Relaxed crystal structures

La6Sn3O2 (I4/mmm), relaxed in r2SCAN:
{"group": "I4/mmm", "cell": {"a": 4.927, "c": 26.526}, "sites": [["La", "4e", 0, 0, 0.3046], ["La", "8g", 0, 0.5, 0.0818], ["Sn", "2a", 0, 0, 0], ["Sn", "4e", 0, 0, 0.1764], ["O", "4e", 0, 0, 0.3963]]}

La3Al2Sn2 (Immm), relaxed in r2SCAN:
{"group": "Immm", "cell": {"a": 4.418, "b": 4.637, "c": 19.978}, "sites": [["La", "2a", 0, 0, 0], ["La", "4j", 0.5, 0, 0.1863], ["Al", "4i", 0, 0, 0.437], ["Sn", "4j", 0.5, 0, 0.3588]]}

La3Al2Sn2 (Immm), relaxed in PBEsol:
{"group": "Immm", "cell": {"a": 4.386, "b": 4.553, "c": 19.731}, "sites": [["La", "2a", 0, 0, 0], ["La", "4j", 0.5, 0, 0.1857], ["Al", "4i", 0, 0, 0.4365], ["Sn", "4j", 0.5, 0, 0.3568]]}

La6Sn3O2 (Cmmm), relaxed in r2SCAN:
{"group": "Cmmm", "cell": {"a": 7.389, "b": 9.796, "c": 9.296}, "sites": [["La", "4i", 0, 0.3169, 0], ["La", "8o", 0.2446, 0, 0.3087], ["Sn", "2a", 0, 0, 0], ["Sn", "4j", 0, 0.2494, 0.5], ["O", "4l", 0, 0.5, 0.1652]]}
